Relaxed structures from a DFT study of these cases:
- a 2-atom Rh cluster on monolayer WS2
- a single Rh adatom on monolayer WS2
- a 3-atom Rh cluster on monolayer WS2
- a 4-atom Rh cluster on monolayer WS2
- a 5-atom Rh cluster on monolayer WS2
- a 6-atom Rh cluster on monolayer WS2

They can include metastable forms and reference structures, such as a clean host or a free molecule. Learned potentials proposed many of the starting structures, and made any amorphous part.

A slab (Rh3S32W16, net moment 3 μB), relaxed in rev-vdW-DF2:
51
Lattice="12.6932 0 0 6.3466 10.9926 0 0 0 21.6218" pbc="T T F"
S 1.587 0.913 1.998
S 4.755 0.91 2.008
S 7.933 0.908 2.006
S 11.112 0.91 2.008
S 3.169 3.657 1.992
S 6.324 3.67 1.965
S 9.542 3.67 1.965
S 12.697 3.657 1.992
S 4.756 6.414 1.976
S 7.933 6.416 1.974
S 11.111 6.413 1.976
S 14.28 6.411 1.983
S 6.351 9.165 1.986
S 9.515 9.165 1.986
S 12.691 9.158 1.999
S 15.869 9.159 1.999
W 7.933 2.799 3.539
W 6.343 5.499 3.547
W 9.523 5.498 3.548
W 1.587 2.745 3.573
W 4.755 2.75 3.573
W 11.112 2.75 3.573
W 3.174 5.495 3.559
W 12.693 5.495 3.559
W 4.773 8.236 3.56
W 7.933 8.242 3.56
W 11.093 8.236 3.56
W 14.28 8.236 3.568
W 6.354 10.988 3.577
W 9.512 10.988 3.577
W 12.672 10.982 3.568
W 15.888 10.982 3.568
S 7.933 1.013 5.066
S 3.17 3.673 5.144
S 6.346 3.681 5.129
S 9.52 3.681 5.129
S 12.696 3.673 5.144
S 4.766 6.405 5.133
S 7.933 6.407 5.127
S 11.101 6.405 5.133
S 14.28 6.398 5.138
S 6.352 9.151 5.144
S 9.515 9.151 5.144
S 1.587 0.916 5.157
S 4.715 0.943 5.203
S 11.152 0.943 5.203
S 12.681 9.095 5.174
S 15.879 9.095 5.174
Rh 6.542 0.082 6.463
Rh 9.325 0.082 6.463
Rh 7.933 0.818 8.389

A slab (Rh4S32W16, net moment 4 μB), relaxed in r2SCAN+rVV10:
52
Lattice="12.6804 0 0 6.3402 10.9816 0 0 0 21.6" pbc="T T F"
S 1.599 0.911 2.03
S 4.749 0.924 2.016
S 7.936 0.919 2.002
S 11.101 0.912 2.014
S 9.517 3.645 1.998
S 12.688 3.638 1.995
S 3.162 3.671 2.001
S 6.348 3.659 1.989
S 4.748 6.414 1.997
S 7.921 6.386 1.974
S 11.097 6.383 1.979
S 14.271 6.421 1.997
S 6.312 9.167 1.99
S 9.494 9.162 1.995
S 12.692 9.168 2.001
S 15.84 9.155 2.015
W 6.339 5.489 3.548
W 9.505 5.48 3.549
W 12.693 5.477 3.54
W 7.891 8.212 3.528
W 11.091 8.22 3.526
W 6.347 0.02 3.568
W 9.51 0.002 3.574
W 7.929 2.745 3.564
W 11.099 2.744 3.569
W 1.591 2.751 3.574
W 4.759 2.772 3.555
W 15.847 5.5 3.563
W 14.255 8.238 3.578
W 17.429 8.238 3.567
W 6.339 10.978 3.578
W 9.52 10.979 3.564
S 7.936 0.922 5.134
S 11.096 0.917 5.136
S 3.176 3.673 5.127
S 6.348 3.676 5.12
S 9.513 3.667 5.124
S 12.683 3.67 5.127
S 4.758 6.406 5.121
S 7.926 6.401 5.117
S 11.119 6.394 5.092
S 14.256 6.403 5.127
S 9.477 9.024 5.096
S 6.343 9.141 5.124
S 12.627 9.165 5.127
S 15.845 9.151 5.135
S 1.567 0.928 5.176
S 4.843 0.993 5.174
Rh 9.665 10.803 6.34
Rh 9.244 8.239 7.138
Rh 11.277 6.758 7.218
Rh 11.617 9.309 7.216

A slab (Rh4S32W16, net moment 4 μB), relaxed in r2SCAN+rVV10:
52
Lattice="12.6804 0 0 6.3402 10.9816 0 0 0 21.6" pbc="T T F"
S 1.589 0.917 1.979
S 4.757 0.914 2.001
S 7.922 0.89 1.992
S 11.092 0.905 1.971
S 3.171 3.663 2.001
S 6.348 3.665 2.027
S 9.527 3.675 2.018
S 12.698 3.671 1.98
S 4.732 6.416 1.992
S 7.947 6.413 2.018
S 11.086 6.401 2.027
S 14.253 6.404 1.998
S 12.672 9.142 1.998
S 15.842 9.146 1.989
S 6.33 9.154 1.971
S 9.528 9.161 1.98
W -0.001 -0.001 3.536
W 4.731 2.731 3.548
W 11.132 2.733 3.54
W 7.933 8.274 3.54
W 7.969 2.696 3.556
W 14.261 2.741 3.554
W 9.521 5.497 3.588
W 12.685 5.48 3.571
W 15.833 5.496 3.567
W 6.319 5.553 3.556
W 11.088 8.245 3.571
W 14.26 8.233 3.561
W 17.427 8.247 3.555
W 9.504 10.98 3.554
W 12.676 10.964 3.567
W 15.855 10.968 3.555
S 6.355 3.67 5.023
S 1.579 0.912 5.11
S 11.11 0.902 5.106
S 12.689 3.649 5.125
S 14.256 6.412 5.131
S 12.681 9.14 5.131
S 6.336 9.17 5.106
S 9.504 9.165 5.125
S 15.849 9.15 5.121
S 4.749 0.851 5.174
S 7.928 0.853 5.152
S 9.601 3.561 5.162
S 3.111 3.687 5.174
S 4.703 6.439 5.151
S 11.131 6.426 5.18
S 7.884 6.534 5.162
Rh 4.928 2.845 6.358
Rh 9.347 5.396 6.356
Rh 7.819 2.873 6.473
Rh 6.399 5.335 6.474

A slab (Rh4S32W16, net moment 4 μB), relaxed in r2SCAN+rVV10:
52
Lattice="12.6804 0 0 6.3402 10.9816 0 0 0 21.6" pbc="T T F"
S 1.563 0.928 1.979
S 4.789 0.931 1.972
S 7.93 0.911 2.014
S 11.084 0.916 2.018
S 3.177 3.68 1.99
S 6.36 3.664 1.992
S 9.519 3.656 2.012
S 12.674 3.671 2.018
S 4.758 6.405 1.983
S 7.933 6.387 1.992
S 11.101 6.403 2.014
S 14.25 6.418 2.005
S 6.327 9.135 1.99
S 9.513 9.114 1.972
S 12.673 9.156 2.011
S 15.833 9.158 2.005
W 14.28 2.784 3.537
W 18.995 10.95 3.538
W 9.534 10.968 3.493
W 6.34 0.006 3.573
W 7.929 2.744 3.572
W 11.092 2.747 3.585
W 4.768 2.764 3.55
W 6.344 5.489 3.557
W 9.513 5.488 3.572
W 12.682 5.498 3.582
W 15.855 5.51 3.55
W 7.916 8.215 3.55
W 11.09 8.234 3.573
W 14.257 8.241 3.574
W 17.421 8.223 3.55
W 15.845 10.976 3.582
S 1.629 0.89 4.986
S 4.715 0.929 5.11
S 7.92 0.917 5.142
S 6.346 3.663 5.125
S 9.504 3.663 5.141
S 4.757 6.405 5.119
S 7.925 6.399 5.125
S 11.091 6.41 5.142
S 14.273 6.411 5.133
S 15.85 9.142 5.133
S 9.478 9.179 5.11
S 12.672 9.156 5.138
S 11.078 0.926 5.177
S 3.257 3.723 5.166
S 12.662 3.67 5.177
S 6.33 9.044 5.166
Rh 1.756 2.514 6.38
Rh 6.626 10.95 6.381
Rh 3.719 1.095 7.195
Rh 8.835 9.957 7.195

A slab (Rh4S32W16, net moment 4 μB), relaxed in r2SCAN+rVV10:
52
Lattice="12.6804 0 0 6.3402 10.9816 0 0 0 21.6" pbc="T T F"
S 1.585 0.917 1.995
S 4.735 0.923 1.995
S 7.931 0.918 2.001
S 11.109 0.918 2.004
S 3.164 3.662 2.001
S 6.324 3.674 1.996
S 9.52 3.671 2.004
S 12.678 3.659 2.004
S 4.754 6.405 1.993
S 7.926 6.412 1.992
S 11.097 6.405 1.995
S 14.264 6.4 2.001
S 6.346 9.148 1.992
S 12.677 9.13 1.995
S 15.854 9.132 1.997
S 9.509 9.15 1.993
W 7.917 2.794 3.541
W 12.642 10.96 3.529
W 15.889 10.95 3.541
W 1.583 2.744 3.565
W 11.101 2.749 3.578
W 4.746 2.752 3.57
W 3.171 5.491 3.564
W 6.339 5.505 3.557
W 9.512 5.505 3.56
W 12.678 5.49 3.566
W 4.767 8.229 3.558
W 7.927 8.237 3.56
W 11.089 8.228 3.561
W 14.266 8.225 3.57
W 6.353 10.975 3.56
W 9.5 10.98 3.56
S 7.936 0.921 4.966
S 1.585 0.913 5.13
S 3.159 3.666 5.129
S 12.689 3.665 5.133
S 4.758 6.407 5.126
S 7.925 6.413 5.124
S 11.093 6.407 5.131
S 14.265 6.394 5.129
S 6.346 9.148 5.124
S 9.507 9.15 5.125
S 4.713 0.93 5.154
S 11.149 0.929 5.171
S 6.291 3.702 5.166
S 9.548 3.7 5.17
S 12.672 9.108 5.155
S 15.862 9.087 5.167
Rh 6.542 0.118 6.449
Rh 9.325 0.086 6.433
Rh 7.906 2.541 6.434
Rh 7.934 0.92 8.425

A slab (Rh4S32W16, net moment 2 μB), relaxed in PBEsol:
52
Lattice="12.5852 0 0 6.2926 10.8991 0 0 0 21.4378" pbc="T T F"
S 11.014 0.898 1.945
S 6.285 9.09 1.945
S 1.572 0.908 1.952
S 4.72 0.897 1.961
S 7.862 0.874 1.95
S 3.136 3.639 1.961
S 6.298 3.636 1.977
S 12.599 3.64 1.958
S 9.459 3.651 1.985
S 4.688 6.372 1.951
S 7.891 6.366 1.986
S 11.011 6.357 1.998
S 14.151 6.357 1.969
S 9.452 9.091 1.959
S 12.581 9.076 1.969
S 15.727 9.08 1.958
W -0.001 -0.001 3.521
W 3.136 0.004 3.529
W 1.571 2.714 3.529
W 4.683 2.704 3.502
W 7.911 2.656 3.502
W 11.039 2.703 3.521
W 12.593 5.444 3.548
W 6.255 5.523 3.502
W 15.722 5.455 3.543
W 7.86 8.209 3.521
W 11.011 8.184 3.548
W 14.158 8.174 3.538
W 17.301 8.186 3.527
W 12.585 10.888 3.543
W 15.74 10.891 3.527
W 9.461 5.463 3.566
S 6.325 3.652 4.915
S 1.567 0.905 5.1
S 11.021 0.894 5.094
S 9.508 3.55 5.133
S 12.592 3.619 5.101
S 14.155 6.365 5.112
S 7.828 6.46 5.134
S 6.285 9.098 5.094
S 9.43 9.096 5.101
S 12.59 9.076 5.112
S 15.736 9.085 5.099
S 7.868 0.815 5.172
S 4.716 0.852 5.151
S 3.095 3.659 5.151
S 4.639 6.407 5.173
S 11.07 6.392 5.17
Rh 4.919 2.84 6.309
Rh 7.744 2.814 6.333
Rh 6.309 5.3 6.333
Rh 9.337 5.391 6.33

A slab (Rh4S32W16, net moment 2 μB), relaxed in rev-vdW-DF2:
52
Lattice="12.6932 0 0 6.3466 10.9926 0 0 0 21.6218" pbc="T T F"
S 1.586 0.915 1.974
S 4.759 0.907 1.985
S 7.93 0.884 1.974
S 11.109 0.907 1.968
S 3.165 3.668 1.986
S 6.351 3.667 2.001
S 9.539 3.681 2.009
S 12.707 3.67 1.979
S 4.731 6.426 1.974
S 7.957 6.42 2.009
S 11.104 6.411 2.02
S 14.273 6.411 1.99
S 6.34 9.167 1.968
S 9.532 9.169 1.979
S 12.689 9.155 1.99
S 15.861 9.157 1.978
W 4.724 2.728 3.539
W 7.977 2.681 3.537
W 6.31 5.568 3.537
W -0.002 -0.001 3.552
W 3.163 0.002 3.559
W 1.583 2.738 3.559
W 11.135 2.728 3.552
W 9.542 5.509 3.598
W 12.702 5.49 3.577
W 15.856 5.502 3.573
W 14.279 8.244 3.567
W 7.93 8.28 3.552
W 11.105 8.255 3.577
W 17.448 8.257 3.557
W 12.693 10.981 3.573
W 15.875 10.982 3.557
S 6.38 3.683 4.965
S 1.581 0.913 5.138
S 11.116 0.902 5.132
S 12.701 3.651 5.141
S 6.339 9.175 5.132
S 9.512 9.173 5.141
S 15.87 9.162 5.138
S 7.938 0.822 5.206
S 4.756 0.861 5.186
S 9.584 3.582 5.171
S 3.124 3.688 5.186
S 11.166 6.447 5.206
S 14.276 6.42 5.15
S 4.68 6.463 5.206
S 7.894 6.509 5.172
S 12.698 9.154 5.15
Rh 7.805 2.837 6.409
Rh 4.975 2.872 6.39
Rh 6.359 5.341 6.409
Rh 9.418 5.437 6.396

A slab (Rh4S32W16, net moment 4 μB), relaxed in PBEsol:
52
Lattice="12.5852 0 0 6.2926 10.8991 0 0 0 21.4378" pbc="T T F"
S 4.716 6.356 1.943
S 1.576 0.907 1.965
S 4.707 0.911 1.971
S 7.875 0.914 1.995
S 11.023 0.913 1.979
S 3.138 3.629 1.961
S 6.278 3.641 1.958
S 9.448 3.64 1.978
S 12.575 3.627 1.975
S 7.873 6.366 1.951
S 11.012 6.361 1.965
S 14.151 6.352 1.962
S 6.303 9.085 1.951
S 9.444 9.086 1.962
S 12.582 9.07 1.971
S 15.731 9.066 1.958
W 4.71 2.733 3.538
W 14.155 2.722 3.536
W 7.853 2.786 3.524
W 3.146 5.449 3.524
W 12.581 5.448 3.536
W 6.292 5.466 3.515
W 9.436 5.465 3.533
W 4.734 8.166 3.514
W 7.869 8.176 3.526
W 11.006 8.17 3.539
W 14.16 8.162 3.538
W 6.305 10.888 3.534
W 9.432 10.896 3.539
W 12.55 10.879 3.521
W 15.778 10.857 3.524
W 11.015 2.727 3.562
S 7.896 0.925 4.959
S 1.573 0.906 5.107
S 4.675 0.932 5.143
S 3.133 3.643 5.099
S 12.597 3.64 5.112
S 6.212 3.703 5.15
S 14.16 6.341 5.099
S 4.723 6.36 5.087
S 7.859 6.367 5.095
S 11.01 6.359 5.107
S 12.583 9.033 5.144
S 15.751 8.978 5.15
S 6.297 9.072 5.095
S 9.433 9.079 5.105
S 11.068 0.914 5.156
S 9.472 3.679 5.155
Rh 9.29 0.015 6.373
Rh 6.495 0.117 6.401
Rh 7.804 2.588 6.372
Rh 7.981 0.974 8.297

A slab (Rh4S32W16, net moment 4 μB), relaxed in rev-vdW-DF2:
52
Lattice="12.6932 0 0 6.3466 10.9926 0 0 0 21.6218" pbc="T T F"
S 1.586 0.917 1.985
S 4.741 0.924 1.985
S 7.939 0.919 2
S 11.12 0.919 1.995
S 3.168 3.664 1.991
S 6.33 3.677 1.984
S 9.529 3.674 1.995
S 12.689 3.662 1.996
S 4.759 6.413 1.98
S 7.934 6.42 1.98
S 11.108 6.412 1.985
S 14.277 6.407 1.991
S 12.689 9.14 1.986
S 15.871 9.141 1.985
S 6.353 9.158 1.981
S 9.52 9.16 1.983
W 7.923 2.804 3.547
W 12.649 10.968 3.537
W 15.91 10.956 3.548
W 1.584 2.745 3.568
W 11.11 2.75 3.583
W 4.752 2.754 3.573
W 3.174 5.497 3.564
W 6.347 5.511 3.559
W 9.52 5.511 3.563
W 12.69 5.496 3.569
W 4.773 8.238 3.56
W 7.936 8.246 3.562
W 11.1 8.236 3.566
W 14.281 8.235 3.572
W 6.359 10.985 3.563
W 9.509 10.991 3.564
S 7.946 0.923 4.968
S 1.586 0.914 5.147
S 3.161 3.671 5.144
S 12.703 3.669 5.15
S 4.763 6.413 5.14
S 7.933 6.42 5.14
S 11.104 6.413 5.148
S 14.281 6.4 5.144
S 6.354 9.156 5.14
S 9.517 9.159 5.141
S 4.713 0.934 5.176
S 11.165 0.93 5.191
S 6.292 3.712 5.186
S 9.56 3.707 5.19
S 12.686 9.111 5.176
S 15.879 9.089 5.187
Rh 6.548 0.117 6.467
Rh 9.339 0.08 6.46
Rh 7.911 2.55 6.46
Rh 7.962 0.933 8.451

A slab (Rh5S32W16, net moment 3 μB), relaxed in r2SCAN+rVV10:
53
Lattice="12.6804 0 0 6.3402 10.9816 0 0 0 21.6" pbc="T T F"
S 1.593 0.916 1.976
S 4.762 0.916 2.001
S 7.94 0.907 2.038
S 11.101 0.921 2.001
S 3.16 3.666 1.978
S 6.343 3.656 2.001
S 9.506 3.661 2.02
S 12.668 3.664 1.996
S 4.759 6.397 1.975
S 7.932 6.407 1.988
S 11.089 6.409 2.003
S 14.256 6.415 1.996
S 6.354 9.142 1.973
S 9.515 9.147 1.987
S 15.849 9.145 2.001
S 12.678 9.156 2.02
W 14.26 2.746 3.547
W 6.344 5.497 3.547
W 15.846 5.493 3.547
W 4.778 8.228 3.536
W 6.356 10.964 3.536
W 9.507 10.974 3.546
W 4.735 2.756 3.553
W 7.914 2.772 3.569
W 11.101 2.751 3.58
W 9.498 5.504 3.565
W 12.675 5.492 3.561
W 7.928 8.235 3.553
W 11.078 8.238 3.565
W 14.263 8.227 3.579
W 12.651 10.976 3.571
W 15.902 10.951 3.564
S 7.971 0.889 5.045
S 1.587 0.91 5.103
S 3.148 3.674 5.108
S 12.695 3.669 5.123
S 4.761 6.408 5.105
S 7.917 6.413 5.124
S 11.09 6.408 5.124
S 14.266 6.39 5.122
S 6.346 9.148 5.11
S 9.5 9.156 5.123
S 11.204 0.947 5.17
S 4.665 0.977 5.177
S 6.245 3.708 5.175
S 9.533 3.691 5.172
S 15.879 9.046 5.168
S 12.665 9.116 5.172
Rh 9.508 0.004 6.371
Rh 6.428 0.15 6.416
Rh 7.84 2.594 6.419
Rh 9.025 1.602 8.367
Rh 14.221 10.59 8.363

A slab (Rh5S32W16, net moment 3 μB), relaxed in r2SCAN+rVV10:
53
Lattice="12.6804 0 0 6.3402 10.9816 0 0 0 21.6" pbc="T T F"
S 1.566 0.923 1.989
S 4.775 0.925 1.997
S 7.922 0.906 2.023
S 11.097 0.904 2.011
S 9.505 3.636 1.984
S 3.155 3.668 1.983
S 6.348 3.665 1.976
S 12.671 3.654 1.997
S 4.743 6.416 1.992
S 7.908 6.419 1.999
S 11.088 6.384 1.979
S 14.257 6.393 1.983
S 6.355 9.143 2.029
S 9.503 9.167 2
S 12.702 9.171 1.999
S 15.88 9.159 1.997
W 4.758 2.775 3.537
W 6.317 5.485 3.549
W 9.489 5.47 3.538
W 11.107 8.229 3.532
W 14.294 8.22 3.542
W 0.007 0.003 3.578
W 3.166 0.039 3.552
W 6.34 0.01 3.566
W 11.091 2.74 3.564
W 14.259 2.747 3.56
W 7.918 2.752 3.561
W 12.675 5.483 3.559
W 15.841 5.491 3.554
W 4.759 8.224 3.578
W 7.941 8.232 3.565
W 15.859 10.975 3.581
S 1.584 0.924 5.132
S 11.101 0.917 5.138
S 3.165 3.67 5.113
S 6.328 3.662 5.118
S 9.507 3.658 5.122
S 12.675 3.66 5.125
S 4.747 6.394 5.127
S 11.049 6.402 5.095
S 14.256 6.404 5.124
S 12.713 9.041 5.116
S 15.849 9.14 5.134
S 9.63 9.236 5.119
S 7.965 0.943 5.179
S 4.681 1.005 5.157
S 7.911 6.305 5.157
S 6.336 9.16 5.18
Rh 12.563 10.876 6.333
Rh 8.181 8.185 6.359
Rh 10.411 7.013 7.189
Rh 12.609 8.29 7.207
Rh 10.454 9.51 7.193

A slab (Rh5S32W16, net moment 1 μB), relaxed in r2SCAN+rVV10:
53
Lattice="12.6804 0 0 6.3402 10.9816 0 0 0 21.6" pbc="T T F"
S 1.595 0.897 1.991
S 4.76 0.912 2.013
S 7.905 0.93 1.996
S 11.098 0.913 1.972
S 3.173 3.631 1.983
S 12.671 3.649 1.985
S 6.331 3.666 2.007
S 9.488 3.67 1.996
S 4.783 6.418 1.983
S 7.93 6.403 2.013
S 11.083 6.41 2.017
S 14.248 6.416 1.988
S 9.522 9.144 2.017
S 6.361 9.152 1.991
S 12.67 9.159 2.016
S 15.855 9.165 1.985
W 9.509 0.021 3.538
W 11.077 2.736 3.538
W 3.198 5.475 3.512
W 12.65 5.457 3.54
W 14.279 8.28 3.54
W 6.347 0.011 3.579
W 1.579 2.727 3.55
W 4.752 2.743 3.572
W 7.915 2.751 3.57
W 6.341 5.495 3.572
W 9.504 5.48 3.579
W 7.931 8.234 3.573
W 11.095 8.237 3.595
W 4.768 8.251 3.55
W 6.343 10.98 3.553
W 9.515 10.978 3.573
S 14.289 6.392 4.981
S 1.584 0.907 5.124
S 4.754 0.921 5.14
S 7.936 0.923 5.129
S 11.091 0.917 5.109
S 9.509 3.647 5.129
S 3.143 3.675 5.135
S 6.332 3.665 5.139
S 4.729 6.422 5.135
S 7.919 6.404 5.141
S 6.347 9.156 5.124
S 9.504 9.155 5.145
S 12.666 3.54 5.164
S 11.077 6.407 5.176
S 12.67 9.167 5.175
S 15.948 9.224 5.164
Rh 12.97 5.444 6.398
Rh 14.45 8.011 6.396
Rh 15.186 4.497 7.179
Rh 16.379 6.564 7.178
Rh 14.22 6.433 8.464

A slab (Rh5S32W16, net moment 3 μB), relaxed in r2SCAN+rVV10:
53
Lattice="12.6804 0 0 6.3402 10.9816 0 0 0 21.6" pbc="T T F"
S 1.573 0.922 1.97
S 4.792 0.93 1.975
S 7.933 0.916 2.011
S 11.075 0.922 2.009
S 3.18 3.684 1.988
S 6.359 3.666 1.997
S 9.515 3.658 2.016
S 12.664 3.675 2.009
S 4.755 6.406 1.994
S 7.93 6.387 1.997
S 11.099 6.399 2.012
S 14.253 6.417 2.01
S 6.325 9.131 1.988
S 9.516 9.112 1.975
S 12.679 9.152 2.008
S 15.835 9.156 2.01
W 14.275 2.785 3.525
W 9.547 10.96 3.497
W 18.991 10.954 3.525
W 6.346 0.005 3.568
W 9.504 0 3.582
W 7.928 2.744 3.575
W 11.094 2.746 3.584
W 4.766 2.759 3.55
W 6.342 5.49 3.564
W 9.513 5.49 3.576
W 12.678 5.497 3.583
W 15.853 5.506 3.56
W 7.919 8.22 3.55
W 11.094 8.229 3.569
W 14.257 8.241 3.577
W 17.423 8.226 3.56
S 1.622 0.894 4.953
S 4.736 0.93 5.127
S 7.917 0.916 5.144
S 6.341 3.662 5.13
S 9.505 3.663 5.142
S 4.756 6.406 5.129
S 7.925 6.405 5.13
S 11.09 6.412 5.145
S 14.269 6.411 5.137
S 15.848 9.146 5.137
S 9.488 9.161 5.127
S 12.67 9.158 5.138
S 11.082 0.92 5.168
S 3.227 3.695 5.154
S 12.67 3.669 5.169
S 6.338 9.085 5.153
Rh 0.342 0.04 6.463
Rh 1.721 2.429 6.463
Rh 3.813 1.045 7.156
Rh 8.926 9.902 7.156
Rh 1.707 0.845 8.518

A slab (Rh5S32W16, net moment 3 μB), relaxed in PBEsol:
53
Lattice="12.5852 0 0 6.2926 10.8991 0 0 0 21.4378" pbc="T T F"
S 6.303 3.638 1.947
S 11.005 6.336 1.947
S 14.153 6.341 1.948
S 1.553 0.916 1.953
S 4.738 0.915 1.965
S 7.861 0.899 1.994
S 11.011 0.899 1.977
S 3.131 3.643 1.95
S 9.433 3.609 1.955
S 12.576 3.626 1.963
S 4.709 6.369 1.963
S 7.851 6.372 1.971
S 6.306 9.073 1.997
S 9.428 9.096 1.975
S 12.603 9.103 1.97
S 15.763 9.092 1.962
W 0.006 0.006 3.548
W 3.136 0.041 3.524
W 6.289 0.011 3.543
W 7.858 2.729 3.537
W 11.008 2.72 3.535
W 14.152 2.727 3.531
W 4.721 2.754 3.509
W 6.273 5.445 3.524
W 9.424 5.429 3.514
W 12.58 5.442 3.529
W 15.723 5.45 3.529
W 7.874 8.168 3.543
W 11.02 8.162 3.508
W 14.188 8.157 3.508
W 4.723 8.164 3.552
W 15.739 10.893 3.553
S 1.569 0.919 5.109
S 11.018 0.913 5.114
S 4.641 0.997 5.13
S 3.142 3.641 5.09
S 6.281 3.633 5.096
S 9.438 3.629 5.101
S 12.581 3.632 5.099
S 4.714 6.346 5.106
S 7.859 6.259 5.136
S 10.97 6.355 5.083
S 14.146 6.359 5.1
S 12.625 8.958 5.091
S 15.726 9.072 5.109
S 9.565 9.177 5.106
S 7.908 0.934 5.161
S 6.282 9.099 5.154
Rh 8.082 8.146 6.325
Rh 12.48 10.787 6.3
Rh 10.317 6.969 7.108
Rh 12.496 8.203 7.149
Rh 10.355 9.445 7.163

A slab (Rh5S32W16, net moment 3 μB), relaxed in rev-vdW-DF2:
53
Lattice="12.6932 0 0 6.3466 10.9926 0 0 0 21.6218" pbc="T T F"
S 1.568 0.921 1.978
S 4.779 0.922 1.99
S 7.927 0.906 2.016
S 11.108 0.905 2
S 9.515 3.642 1.974
S 3.158 3.671 1.969
S 6.355 3.668 1.964
S 12.683 3.659 1.986
S 4.751 6.423 1.978
S 7.918 6.428 1.992
S 11.1 6.394 1.971
S 14.27 6.401 1.97
S 6.364 9.153 2.021
S 9.513 9.176 2.001
S 12.714 9.18 1.999
S 15.893 9.169 1.984
W 4.761 2.778 3.538
W 9.502 5.476 3.543
W 11.116 8.234 3.545
W 14.311 8.226 3.546
W 0.006 0.005 3.582
W 3.164 0.041 3.559
W 6.343 0.011 3.578
W 11.102 2.744 3.565
W 7.926 2.755 3.563
W 14.274 2.75 3.559
W 6.324 5.49 3.55
W 12.688 5.489 3.561
W 15.858 5.497 3.552
W 4.763 8.233 3.576
W 7.945 8.239 3.576
W 15.875 10.985 3.582
S 1.582 0.93 5.149
S 3.167 3.676 5.126
S 6.335 3.664 5.133
S 9.518 3.66 5.138
S 12.689 3.663 5.138
S 4.752 6.401 5.139
S 11.06 6.408 5.121
S 14.274 6.405 5.137
S 12.734 9.037 5.14
S 15.868 9.15 5.148
S 9.646 9.253 5.148
S 7.978 0.946 5.194
S 11.11 0.921 5.153
S 4.681 1.01 5.17
S 7.921 6.308 5.17
S 6.334 9.171 5.193
Rh 8.168 8.2 6.39
Rh 12.583 10.886 6.365
Rh 10.419 7.022 7.202
Rh 12.617 8.29 7.241
Rh 10.452 9.523 7.243

A slab (Rh5S32W16, net moment 1 μB), relaxed in PBEsol:
53
Lattice="12.5852 0 0 6.2926 10.8991 0 0 0 21.4378" pbc="T T F"
S 11.015 0.906 1.938
S 3.152 3.595 1.946
S 4.755 6.372 1.946
S 1.585 0.888 1.958
S 4.725 0.905 1.986
S 7.842 0.924 1.965
S 6.282 3.639 1.98
S 9.413 3.645 1.965
S 12.576 3.623 1.951
S 7.871 6.354 1.986
S 10.997 6.366 1.986
S 14.14 6.369 1.955
S 6.316 9.082 1.958
S 9.452 9.075 1.99
S 12.57 9.092 1.986
S 15.735 9.096 1.951
W 9.437 0.021 3.508
W 1.567 2.707 3.52
W 4.715 2.723 3.55
W 7.855 2.731 3.545
W 10.993 2.716 3.508
W 3.182 5.429 3.473
W 12.551 5.417 3.511
W 6.292 5.454 3.55
W 4.732 8.188 3.52
W 7.871 8.172 3.548
W 14.169 8.22 3.511
W 6.294 10.898 3.523
W 9.444 10.896 3.548
W 6.302 0.011 3.556
W 9.434 5.436 3.556
W 11.013 8.174 3.574
S 14.195 6.337 4.941
S 1.569 0.902 5.1
S 4.718 0.914 5.12
S 7.88 0.916 5.108
S 11.007 0.911 5.083
S 12.569 3.504 5.143
S 6.284 3.638 5.119
S 9.439 3.617 5.108
S 3.112 3.654 5.116
S 4.684 6.377 5.116
S 7.859 6.356 5.12
S 6.296 9.089 5.1
S 9.43 9.088 5.125
S 15.835 9.161 5.143
S 10.993 6.357 5.159
S 12.576 9.099 5.159
Rh 12.838 5.412 6.342
Rh 14.317 7.974 6.341
Rh 15.046 4.472 7.121
Rh 16.235 6.531 7.121
Rh 14.08 6.403 8.395

A slab (Rh5S32W16, net moment 1 μB), relaxed in rev-vdW-DF2:
53
Lattice="12.6932 0 0 6.3466 10.9926 0 0 0 21.6218" pbc="T T F"
S 1.598 0.898 1.981
S 4.765 0.911 2.005
S 7.911 0.932 1.985
S 11.109 0.915 1.96
S 3.175 3.633 1.969
S 6.337 3.67 1.997
S 9.495 3.676 1.985
S 12.684 3.654 1.975
S 4.788 6.426 1.97
S 7.94 6.41 2.005
S 11.094 6.417 2.009
S 14.264 6.422 1.985
S 6.368 9.16 1.981
S 9.533 9.153 2.01
S 12.683 9.169 2.008
S 15.871 9.174 1.975
W 9.518 0.023 3.539
W 11.086 2.739 3.539
W 3.208 5.476 3.513
W 12.66 5.462 3.547
W 14.293 8.291 3.547
W 0.002 -0.001 3.555
W 6.354 0.011 3.584
W 1.581 2.73 3.553
W 4.756 2.746 3.574
W 7.922 2.755 3.573
W 6.347 5.501 3.575
W 9.514 5.484 3.584
W 7.939 8.242 3.578
W 11.108 8.244 3.601
W 4.773 8.258 3.553
W 9.525 10.989 3.578
S 14.312 6.394 4.986
S 1.585 0.908 5.14
S 7.945 0.925 5.146
S 11.102 0.919 5.124
S 9.517 3.649 5.146
S 6.353 9.166 5.14
S 4.758 0.925 5.157
S 12.677 3.534 5.18
S 3.143 3.679 5.155
S 6.336 3.67 5.154
S 4.732 6.431 5.155
S 7.925 6.41 5.157
S 11.086 6.413 5.195
S 9.513 9.165 5.163
S 12.683 9.178 5.195
S 15.972 9.241 5.18
Rh 12.975 5.448 6.421
Rh 14.462 8.026 6.42
Rh 15.197 4.496 7.21
Rh 16.397 6.576 7.21
Rh 14.224 6.445 8.493
